Relaxed point defects in Pt3Mg (Pm-3m)

Each is one defect in a periodic cell, named by the atoms that it adds and removes. Nearby atoms may have rearranged, and its site needn't be the most stable one. Unless it was free, the lattice is the bulk crystal's, which may come from another functional.

One Mg vacancy (Mg11Pt36), relaxed in r2SCAN:
47
Lattice="3.9285 7.8569 3.9285 3.9285 3.9285 -7.8569 -7.8569 3.9285 3.9285" pbc="T T T"
Pt 1.995 3.928 -5.923
Pt 3.93 5.861 -5.927
Pt 1.964 1.964 -3.928
Mg 0 3.928 -3.928
Pt 1.973 5.887 -3.938
Mg 0.006 7.853 -3.931
Mg 3.945 7.857 -3.945
Pt 5.927 9.853 -3.93
Pt -1.964 3.928 -1.964
Pt 1.957 3.925 -1.957
Pt -0.004 5.899 -1.97
Pt 3.928 5.893 -1.964
Pt -1.996 7.853 -1.996
Pt 1.971 7.857 -1.971
Pt -0.007 9.811 -1.97
Pt 3.938 9.827 -1.973
Pt 1.957 11.789 -1.957
Pt 0 1.936 -1.933
Pt -1.933 1.936 0
Mg -3.928 3.928 0
Mg 0.001 3.94 0.001
Pt -1.97 5.899 -0.004
Pt 1.97 5.903 0.007
Mg -3.931 7.853 0.006
Mg 0 7.857 0
Mg 3.931 7.861 -0.006
Pt -1.97 9.811 -0.007
Pt 1.97 9.815 0.004
Mg -0.001 11.774 -0.001
Pt 1.933 13.777 0
Pt 0 13.777 1.933
Pt -3.928 1.964 1.964
Pt -5.923 3.928 1.995
Pt -1.957 3.925 1.957
Pt 1.964 3.928 1.964
Pt -3.938 5.887 1.973
Pt 0.007 5.903 1.97
Pt -1.971 7.857 1.971
Pt 1.996 7.861 1.996
Pt 0.004 9.815 1.97
Pt -1.957 11.789 1.957
Pt -5.927 5.861 3.93
Pt -1.964 5.893 3.928
Mg -3.945 7.857 3.945
Mg -0.006 7.861 3.931
Pt -1.973 9.827 3.938
Pt -3.93 9.853 5.927

One Pt vacancy (Mg12Pt35), relaxed in r2SCAN:
47
Lattice="3.9285 7.8569 3.9285 3.9285 3.9285 -7.8569 -7.8569 3.9285 3.9285" pbc="T T T"
Mg 3.921 4.009 -7.771
Pt 1.934 5.89 -3.965
Mg 3.936 7.776 -4.014
Pt -1.968 5.911 -3.91
Mg 0 7.857 -3.928
Pt 5.893 9.821 -3.928
Pt 1.964 3.928 -1.964
Pt -3.935 5.944 -1.963
Pt 3.929 5.892 -2.015
Pt 1.972 7.84 -1.98
Pt -1.938 7.892 -1.96
Pt 0.021 9.819 -1.963
Pt 3.912 9.785 -1.979
Pt -1.928 11.75 -1.963
Pt 1.964 11.785 -1.964
Pt 5.856 11.821 -1.965
Pt -0.001 1.965 -1.914
Pt -1.962 3.933 -1.943
Pt 0.007 5.858 -1.917
Mg -3.932 7.936 -0.081
Pt -1.994 1.968 0.04
Pt -1.964 5.893 0
Pt 1.98 5.875 0.008
Mg 0.027 7.84 0.017
Mg 3.928 7.857 0
Pt -1.934 9.817 -0.04
Pt 1.968 9.82 0.012
Pt 5.877 9.839 -0.008
Mg 0.016 11.803 0.019
Mg 3.908 11.773 0.01
Mg 0.004 3.849 0.081
Pt -3.935 5.928 1.917
Pt -1.967 7.853 1.943
Pt -1.973 11.786 1.945
Pt -5.901 3.946 1.98
Pt -1.991 3.894 1.96
Pt 0.007 5.842 1.963
Pt 1.973 7.856 1.984
Pt 0 9.821 1.964
Pt -1.961 5.874 3.91
Mg -0.016 7.839 3.909
Mg -3.908 7.869 3.919
Pt -1.968 9.822 3.916
Mg -0.027 11.803 3.912
Pt -5.863 5.895 3.965
Pt -0.021 9.823 5.891
Pt -3.912 9.857 5.907
